Cs2InI5 (P4/mmm)

Cs2InI5 was built from Cs2InCl5 (P4/mmm; itself a constructed crystal) by replacing Cl by I.

How was it computed?
r2SCAN: meta-GGA DFT (our DFT code), gave the structure
HSE06: hybrid DFT (our DFT code), relaxed for itself

Computing times, on virtual CPUs of a shared AMD EPYC server
Method | k-points | One run
r2SCAN (our DFT code) | 3×3×5 | 57 s on 1 CPU
r2SCAN+D3(BJ) (our DFT code) | 3×3×5 | 28 s on 1 CPU
MS0 (VASP) | 3×3×5 | not given
DD-RSH-CAM (our DFT code) | 2×2×3 | 83 s on 1 CPU
HSE06 (our DFT code) | 2×2×3 | 69 s on 1 CPU
One run is the wall time to compute the 8-atom cell from scratch, at fixed geometry with those k-points, plus any analysis of its bands, orbitals and charges, which differs between methods. One run of DD-RSH-CAM (our DFT code) leaves out the run for its permittivity. Semilocal runs correct the energies, forces and stresses of HSE06 (our DFT code) for a coarse k-mesh, and a single run's time leaves them out.

A machine-learned potential finds that this structure, once disturbed, distorts and gains at least 8 meV per atom. Spin-orbit coupling is left out of the properties listed below, though the crystal holds I. The formation energy's elemental references include the I2 molecule. The HSE06 k-mesh is coarse, which can put its gap about 0.05 eV off.

Where are the atoms?
The crystal is tetragonal (P4/mmm). Its primitive cell in JSON:
{"lattice_angstrom": [[8.3553, 0.0, 0.0], [0.0, 8.3553, 0.0], [0.0, 0.0, 5.9543]], "species": ["I", "I", "I", "I", "I", "In", "Cs", "Cs"], "fractional": [[0.0, 0.0, 0.5], [0.2453, 0.2453, 0.0], [0.7547, 0.7547, 0.0], [0.7547, 0.2453, 0.0], [0.2453, 0.7547, 0.0], [0.0, 0.0, 0.0], [0.0, 0.5, 0.5], [0.5, 0.0, 0.5]]}

What does the calculation predict?
Property | Method and value
Band gap (eV) | r2SCAN gives 1.10, HSE06 gives 1.72
Formation energy (eV/atom) | r2SCAN gives −1.372, HSE06 gives −1.245
Volume per atom (Å³) | r2SCAN gives 51.96, HSE06 gives 52.76
Bulk modulus (GPa) | HSE06 gives 8

In r2SCAN the gap is nearly direct; the valence edge is mainly I p; the conduction edge is mainly I p and In s. The hybrid DD-RSH-CAM in our DFT code disagrees on the band gap, giving 2.76 eV. Local-orbital PBEsol in the program SIESTA disagrees on the band gap, giving 0.34 eV.

What is known of its stability?
At 0 K, r2SCAN finds no imaginary vibration at the zone centre, though PBEsol in our DFT code finds a vibration that is very soft or unstable.